Relaxed structures: Fd-3m LiZn(110) on Fd-3m La2Zr2O7(110)

3 cells of LiZn(110) on 1 of La2Zr2O7(110), with [1-1-2] along [1-10]; the film is strained by +2.5% and +2.5% in the plane and −1.2% along its normal. The learned potential PET-MAD placed the film on the substrate, for up to three pairs of terminations. DFT then relaxed up to 6 Å on each side of the interface, with the rest of the substrate held and the rest of the film rigid, and the same atoms of each slab alone.

The interface (20 La, 36 Li, 70 O, 36 Zn and 20 Zr atoms), relaxed in r2SCAN+rVV10:
182
Lattice="7.6252 0 0 0 10.7837 0 0 0 46.08" pbc="T T F"
O 1.7 8.136 7.104
O 5.925 8.134 7.11
La 3.809 9.623 7.333
Zr 0 9.255 7.43
O 1.493 0.008 7.657
O 6.132 0.007 7.656
O 3.814 0.68 8.978
La 1.927 6.744 9.11
La 5.697 6.744 9.105
O 3.81 8.34 9.144
O 0 2.134 9.199
O 3.813 5.228 9.188
Zr 1.81 1.202 9.273
Zr 5.815 1.199 9.273
O 0 5.549 9.257
O 0.003 8.571 9.263
O 2.254 2.711 10.65
O 5.368 2.712 10.646
O 1.597 10.747 10.796
O 6.027 10.748 10.797
Zr 3.811 4.118 10.956
La 7.624 4.053 10.95
La 3.812 9.314 11.186
Zr 0 9.361 11.176
O 1.597 8.108 11.438
O 6.028 8.105 11.433
O 2.242 5.39 11.46
O 5.381 5.387 11.465
O 3.813 0 12.995
La 1.906 1.348 12.995
La 5.719 1.348 12.995
O 0 2.696 12.995
O 3.813 3.158 12.995
O 0 5.854 12.995
Zr 1.906 6.74 12.995
Zr 5.719 6.74 12.995
O 3.813 7.626 12.995
O 0 10.322 12.995
O 2.233 5.392 14.575
O 5.392 5.392 14.575
O 1.579 8.088 14.575
O 6.046 8.088 14.575
La 0 4.044 14.902
Zr 3.813 4.044 14.902
Zr 0 9.436 14.902
La 3.813 9.436 14.902
O 1.579 0 15.228
O 6.046 0 15.228
O 2.233 2.696 15.228
O 5.392 2.696 15.228
O 3.813 0.462 16.808
Zr 1.906 1.348 16.808
Zr 5.719 1.348 16.808
O 0 2.234 16.808
O 3.813 4.93 16.808
O 0 5.392 16.808
La 1.906 6.74 16.808
La 5.719 6.74 16.808
O 3.813 8.088 16.808
O 0 8.55 16.808
O 1.579 0 18.387
O 6.046 0 18.387
O 2.233 2.696 18.387
O 5.392 2.696 18.387
La 0 4.044 18.714
Zr 3.813 4.044 18.714
Zr 0 9.436 18.714
La 3.813 9.436 18.714
O 2.233 5.392 19.041
O 5.392 5.392 19.041
O 1.579 8.088 19.041
O 6.046 8.088 19.041
O 3.813 0 20.621
La 1.906 1.348 20.621
La 5.719 1.348 20.621
O 0 2.696 20.621
O 3.813 3.158 20.621
O 0 5.854 20.621
Zr 1.906 6.74 20.621
Zr 5.719 6.74 20.621
O 3.813 7.626 20.621
O 0 10.322 20.621
O 2.235 5.382 22.16
O 5.388 5.384 22.177
O 1.594 8.102 22.188
O 6.042 8.122 22.152
La 3.843 9.335 22.454
Zr 7.623 9.361 22.471
Zr 3.816 4.11 22.647
La 7.608 4.06 22.645
O 1.598 10.759 22.833
O 2.239 2.707 22.929
O 6.066 10.77 22.897
O 5.369 2.705 22.998
Zr 1.835 1.25 24.312
Zr 5.821 1.251 24.401
O 0.013 2.15 24.437
O 3.787 5.153 24.425
O 7.617 5.497 24.376
La 1.928 6.71 24.404
O 3.839 8.212 24.395
O 7.603 8.528 24.38
O 3.816 0.591 24.539
La 5.667 6.65 24.571
O 1.399 0.041 25.951
O 6.151 0.079 26.107
Zr 0.012 9.217 26.241
La 3.777 9.652 26.206
O 1.805 8.09 26.41
O 5.836 8.193 26.494
Li 1.08 0.873 27.637
Li 5.902 0.494 28.016
Li 2.434 7.547 28.095
Li 0.323 3.844 28.2
Li 3.15 4.605 28.226
Li 5.689 8.078 28.329
Zn 5.408 3.032 28.504
Zn 3.21 1.929 28.587
Zn 5.673 5.458 28.577
Zn 0.264 6.57 28.839
Zn 0.488 9.236 29.103
Zn 2.986 10.201 29.111
Zn 6.902 2.065 30.307
Zn 4.253 6.548 30.334
Zn 1.741 3.02 30.37
Zn 1.869 5.551 30.448
Li 1.439 0.502 30.576
Li 4.438 1.078 30.61
Li 4.236 3.888 30.638
Li 6.958 4.668 30.641
Zn 4.466 9.049 30.6
Zn 6.625 10.328 30.641
Li 1.992 8.145 30.694
Li 6.71 7.551 30.757
Zn 2.99 10.157 32.52
Zn 2.96 2.031 32.56
Zn 5.621 2.932 32.597
Zn 5.538 5.636 32.594
Zn 0.55 6.513 32.582
Zn 0.489 9.213 32.561
Li 0.345 1.156 32.699
Li 0.565 3.79 32.665
Li 2.999 4.753 32.707
Li 3.155 7.405 32.708
Li 5.487 0.245 32.809
Li 5.58 8.367 32.817
Li 1.785 0.211 34.723
Li 4.253 1.16 34.725
Li 4.326 3.806 34.723
Li 6.794 4.755 34.725
Li 6.868 7.401 34.723
Li 1.711 8.349 34.725
Zn 6.801 2.054 34.764
Zn 1.775 2.912 34.764
Zn 1.717 5.649 34.764
Zn 4.317 6.507 34.764
Zn 4.259 9.243 34.764
Zn 6.859 10.102 34.764
Li 5.481 0.287 36.72
Li 0.553 1.076 36.715
Li 0.397 3.881 36.72
Li 3.095 4.67 36.715
Li 2.939 7.476 36.72
Li 5.637 8.265 36.715
Zn 3.051 2.003 36.914
Zn 5.514 2.957 36.916
Zn 5.593 5.597 36.914
Zn 0.431 6.552 36.916
Zn 0.51 9.192 36.914
Zn 2.973 10.146 36.916
Zn 6.944 1.949 38.751
Zn 1.629 3.013 38.758
Zn 1.861 5.544 38.751
Zn 4.171 6.608 38.758
Zn 4.402 9.138 38.751
Zn 6.713 10.202 38.758
Li 1.616 0.326 39.063
Li 4.413 1.047 39.061
Li 4.157 3.921 39.063
Li 6.955 4.641 39.061
Li 6.699 7.515 39.063
Li 1.871 8.236 39.061

The strained slab of Fd-3m LiZn(110) alone (36 Li and 36 Zn atoms), relaxed in r2SCAN+rVV10:
72
Lattice="7.6252 0 0 0 10.7837 0 0 0 24" pbc="T T F"
Li 5.448 0.339 6.613
Li 0.632 1.049 6.613
Li 0.364 3.933 6.613
Li 3.174 4.644 6.613
Li 2.906 7.528 6.613
Li 5.716 8.238 6.613
Zn 3.154 1.958 6.959
Zn 5.469 3.023 6.958
Zn 5.696 5.553 6.959
Zn 0.386 6.618 6.958
Zn 0.612 9.148 6.959
Zn 2.928 10.212 6.958
Zn 6.906 1.988 8.755
Zn 1.715 2.993 8.755
Zn 1.823 5.582 8.755
Zn 4.257 6.587 8.755
Zn 4.365 9.177 8.755
Zn 6.798 10.182 8.755
Li 1.669 0.322 8.955
Li 4.412 1.062 8.956
Li 4.211 3.917 8.955
Li 6.954 4.657 8.956
Li 6.753 7.511 8.955
Li 1.87 8.251 8.956
Zn 3.006 2.046 10.891
Zn 5.62 2.936 10.89
Zn 5.548 5.641 10.891
Zn 0.536 6.531 10.89
Zn 0.464 9.235 10.891
Zn 3.078 10.126 10.89
Li 5.629 0.221 10.999
Li 0.456 1.168 10.998
Li 0.545 3.816 10.999
Li 2.998 4.762 10.998
Li 3.087 7.41 10.999
Li 5.539 8.357 10.998
Li 1.81 0.221 13.014
Li 4.278 1.17 13.016
Li 4.352 3.816 13.014
Li 6.82 4.764 13.016
Li 6.894 7.41 13.014
Li 1.736 8.359 13.016
Zn 6.826 2.064 13.055
Zn 1.801 2.922 13.056
Zn 1.743 5.658 13.055
Zn 4.343 6.517 13.056
Zn 4.285 9.253 13.055
Zn 6.885 10.111 13.056
Li 5.507 0.296 15.011
Li 0.579 1.085 15.007
Li 0.423 3.891 15.011
Li 3.121 4.68 15.007
Li 2.965 7.486 15.011
Li 5.663 8.274 15.007
Zn 3.077 2.012 15.206
Zn 5.54 2.967 15.208
Zn 5.619 5.607 15.206
Zn 0.456 6.561 15.208
Zn 0.535 9.201 15.206
Zn 2.998 10.156 15.208
Zn 6.97 1.959 17.042
Zn 1.655 3.023 17.049
Zn 1.886 5.553 17.042
Zn 4.196 6.617 17.049
Zn 4.428 9.148 17.042
Zn 6.738 10.212 17.049
Li 1.641 0.336 17.354
Li 4.439 1.057 17.353
Li 4.183 3.931 17.354
Li 6.98 4.651 17.353
Li 6.725 7.525 17.354
Li 1.897 8.246 17.353
